Relaxed surfaces of TlSbS2 (R-3m)

Miller indices refer to the conventional cell with roughly a = 4.0 Å, c = 22.1 Å. A slab's termination, or an adsorbate's site, needn't be the most stable one. Unless it was free, the lattice is the bulk crystal's, which may come from another functional.

A (10-14) slab (10 S, 5 Sb and 5 Tl atoms), relaxed in r2SCAN+rVV10 with the first 4 atoms held:
20
Lattice="3.9983 0 0 0 8.6875 0 0 0 26.4675" pbc="T T F"
S 0 0.598 13.066
Sb 1.999 2.504 13.234
Tl 1.999 6.847 13.234
S 0 4.409 13.401
Tl 1.999 3.032 7.274
S 0 5.629 7.373
Sb 1.999 7.335 7.455
S 0 0.784 7.608
S 1.999 7.464 9.954
Sb 0 0.758 10.142
S 1.999 2.615 10.367
Tl 0 5 10.356
Tl 0 0.007 16.112
S 1.999 2.392 16.101
Sb 0 4.249 16.326
S 1.999 6.23 16.514
S 0 4.223 18.859
Sb 1.999 6.36 19.012
S 0 8.065 19.094
Tl 1.999 1.975 19.193

A (10-17) slab (28 S, 14 Sb and 14 Tl atoms), relaxed in r2SCAN+rVV10 with the first 26 atoms held:
56
Lattice="7.9966 0 0 -1.9992 10.9286 0 0 0 30.7217" pbc="T T F"
Tl 0 5.12 11.863
Tl 3.998 5.12 11.863
S 1.999 2.816 12.679
S 5.997 2.816 12.679
Sb 0 0.935 13.029
Sb 3.998 0.935 13.029
S 0 9.984 13.379
S 3.998 9.984 13.379
Tl 1.999 7.68 14.195
Tl 5.997 7.68 14.195
S 0 5.375 15.011
S 3.998 5.375 15.011
Sb 1.999 3.495 15.361
Sb 5.997 3.495 15.361
S 0 1.615 15.711
S 3.998 1.615 15.711
Tl 0 10.24 16.527
Tl 3.998 10.24 16.527
S 1.999 7.935 17.342
S 5.997 7.935 17.342
Sb 0 6.055 17.693
Sb 3.998 6.055 17.693
S 1.999 4.175 18.043
S 5.997 4.175 18.043
Tl 0 1.871 18.858
Tl 3.998 1.871 18.858
Tl -1.989 10.893 7.352
S -0.134 8.758 8.014
S 4.128 8.771 8.03
Sb 5.94 6.991 8.368
Sb 1.948 6.402 8.453
S 0.11 4.807 8.851
S 3.886 4.922 8.891
Tl 2.021 2.56 9.395
Tl 5.965 2.6 9.593
S 4.057 0.217 10.205
S 7.899 0.338 10.297
Sb 0.062 9.295 10.485
Sb 3.99 9.436 10.527
S 1.928 7.416 10.776
S 6.048 7.357 10.806
S 4.069 10.504 19.946
S -0.051 10.563 19.916
Sb 2.008 8.483 20.194
Sb 5.935 8.624 20.237
S 0.098 6.653 20.425
S 3.939 6.774 20.517
Tl 2.032 4.391 21.129
Tl 5.976 4.431 21.326
S 4.11 2.069 21.831
S -0.11 2.184 21.87
Sb 6.049 0.588 22.269
Sb 2.056 0 22.354
S 1.869 9.148 22.691
S 6.131 9.161 22.708
Tl -0.011 7.026 23.37

A (0001) slab (8 S, 4 Sb and 4 Tl atoms), relaxed in r2SCAN+rVV10 with the first 6 atoms held:
16
Lattice="3.9983 0 0 0 6.9253 0 0 0 29.1183" pbc="T T F"
S 0 0 12.404
S 1.999 3.463 12.404
Tl 0 2.308 14.559
Tl 1.999 5.771 14.559
S 1.999 1.154 16.714
S 0 4.617 16.714
Tl 0 6.892 7.49
S 0 2.237 9.285
S 1.999 5.818 9.35
Sb 1.999 1.209 10.717
Sb 0 4.722 11.016
Sb 1.999 3.357 18.102
Sb 0 6.87 18.401
S 0 2.262 19.768
S 1.999 5.842 19.833
Tl 1.999 1.188 21.628

A (10-11) slab (20 S, 10 Sb and 10 Tl atoms), relaxed in r2SCAN+rVV10 with the first 22 atoms held:
40
Lattice="7.7127 0 0 2.0727 7.7233 0 0 0 31.5041" pbc="T T F"
S 3.783 3.124 11.427
S 4.82 6.986 11.427
Sb 4.893 0.757 12.331
Sb 5.929 4.618 12.331
S 7.039 2.251 13.235
S 8.075 6.112 13.235
Tl 2.073 3.584 14.042
Tl 3.109 7.445 14.042
S 3.783 1.055 14.848
S 4.82 4.916 14.848
Sb 5.929 2.549 15.752
Sb 6.965 6.41 15.752
S 7.039 0.181 16.656
S 8.075 4.043 16.656
Tl 2.073 1.514 17.462
Tl 3.109 5.375 17.462
S 4.82 2.846 18.269
S 5.856 6.708 18.269
Sb 5.929 0.479 19.173
Sb 6.965 4.34 19.173
S 8.075 1.973 20.077
S 9.111 5.834 20.077
Tl 9.749 7.668 7.253
S 2.358 1.225 8.169
S 3.588 5.336 8.219
Sb 5.44 6.834 8.884
Sb 4.883 2.887 9.147
S 6.874 4.239 9.844
S 5.983 0.598 9.893
Tl 1.891 5.635 10.588
Tl 0.956 1.886 10.666
Tl 3.189 3.211 20.838
Tl 4.327 7.186 20.916
S 5.875 4.499 21.611
S 4.985 0.858 21.66
Sb 6.975 2.211 22.357
Sb 8.49 5.987 22.62
S 1.788 3.872 23.335
S 2.631 7.485 23.285
Tl 4.182 5.152 24.251
